Relaxed structures: Fm-3m PbF2(110) on F-43m ZnTe(110)

1 cell of PbF2(110) on 1 of ZnTe(110), with [1-10] along [1-10]; the film is strained by +3.2% and +3.2% in the plane and −3.5% along its normal. The learned potential PET-MAD placed the film on the substrate, for up to three pairs of terminations. DFT then relaxed up to 6 Å on each side of the interface, with the rest of the substrate held and the rest of the film rigid, and the same atoms of each slab alone.

The interface (18 F, 9 Pb, 9 Te and 9 Zn atoms), relaxed in r2SCAN+rVV10:
45
Lattice="4.303 0 0 0 6.0853 0 0 0 50.4" pbc="T T F"
Te 2.148 4.4 7.419
Zn 4.298 5.62 8.148
Zn 2.15 3.059 9.68
Te 4.3 1.528 9.785
Te 2.152 4.547 11.888
Zn 0.001 6.075 11.932
Te 0 1.521 14.054
Zn 2.151 3.043 14.054
Zn 0 0 16.206
Te 2.151 4.564 16.206
Te 0 1.521 18.358
Zn 2.151 3.043 18.358
Zn 4.302 0.014 20.525
Te 2.151 4.578 20.498
Te 4.301 1.549 22.675
Zn 2.15 3.076 22.654
Zn 4.301 5.945 24.677
Te 2.15 4.526 24.831
F 4.302 0.679 26.471
Pb 2.151 2.161 27.038
F 0 3.133 27.594
F 2.152 3.859 28.909
Pb 0.001 5.146 28.858
F 2.153 0.705 28.985
F 0.003 3.846 30.842
Pb 2.151 2.198 30.942
F 4.302 0.836 30.986
F 2.152 0.703 32.934
F 2.149 3.814 32.935
Pb 4.303 5.3 32.935
F 4.3 0.771 34.946
Pb 2.151 2.258 34.947
F 0 3.745 34.946
F 2.152 0.703 36.957
F 2.149 3.814 36.958
Pb 4.303 5.3 36.958
Pb 2.147 2.259 38.939
F 0.002 0.785 38.961
F 4.3 3.726 38.957
F 2.135 0.788 41.081
F 2.135 3.731 41.077
Pb 4.28 5.3 41.121
F 0.045 0.854 42.869
Pb 1.985 2.256 42.915
F 0.038 3.642 42.853

The strained slab of Fm-3m PbF2(110) alone (18 F and 9 Pb atoms), relaxed in r2SCAN+rVV10:
27
Lattice="4.303 0 0 0 6.0853 0 0 0 30.24" pbc="T T F"
F 0.044 0.848 7.235
Pb 1.995 2.243 7.186
F 0.041 3.633 7.239
F 2.132 0.768 9
F 2.131 3.723 8.999
Pb 4.283 5.287 8.969
F 4.3 0.777 11.119
Pb 2.151 2.247 11.143
F 4.301 3.713 11.124
F 2.151 0.692 13.108
F 2.148 3.803 13.109
Pb 4.302 5.29 13.11
F 4.299 0.76 15.121
Pb 2.15 2.247 15.121
F 4.302 3.735 15.12
F 2.151 0.692 17.131
F 2.148 3.803 17.132
Pb 4.302 5.29 17.132
F 0.001 0.774 19.135
Pb 2.146 2.248 19.114
F 4.299 3.716 19.131
F 2.134 0.778 21.255
F 2.134 3.721 21.252
Pb 4.279 5.289 21.295
F 0.044 0.843 23.044
F 0.037 3.631 23.027
Pb 1.984 2.246 23.09
